Relaxed crystal structures

NH5VSe2O7 (P21/m), relaxed in r2SCAN:
{"group": "P2_1/m", "cell": {"a": 4.021, "b": 10.518, "c": 7.897, "beta": 97.94}, "sites": [["N", "2e", 0.3569, 0.25, 0.9837], ["H", "2a", 0, 0, 0], ["H", "2e", 0.1907, 0.25, 0.8733], ["H", "2e", 0.2281, 0.25, 0.0869], ["H", "4f", 0.5051, 0.17, 0.9824], ["V", "2e", 0.9247, 0.25, 0.4552], ["Se", "4f", 0.2066, 0.5081, 0.3088], ["O", "2e", 0.5237, 0.25, 0.4637], ["O", "4f", 0.0404, 0.6245, 0.7283], ["O", "4f", 0.0727, 0.1175, 0.6315], ["O", "4f", 0.2089, 0.5518, 0.1005]]}

V4O2NH (Pm), relaxed in r2SCAN:
{"group": "Pm", "cell": {"a": 4.818, "b": 2.883, "c": 5.319, "beta": 93.7}, "sites": [["V", "1a", 0, 0, 0], ["V", "1a", 0.0343, 0, 0.5022], ["V", "1b", 0.4969, 0.5, 0.9544], ["V", "1b", 0.5269, 0.5, 0.4817], ["O", "1a", 0.3613, 0, 0.2283], ["O", "1b", 0.8565, 0.5, 0.2425], ["N", "1a", 0.6775, 0, 0.7294], ["H", "1b", 0.219, 0.5, 0.683]]}
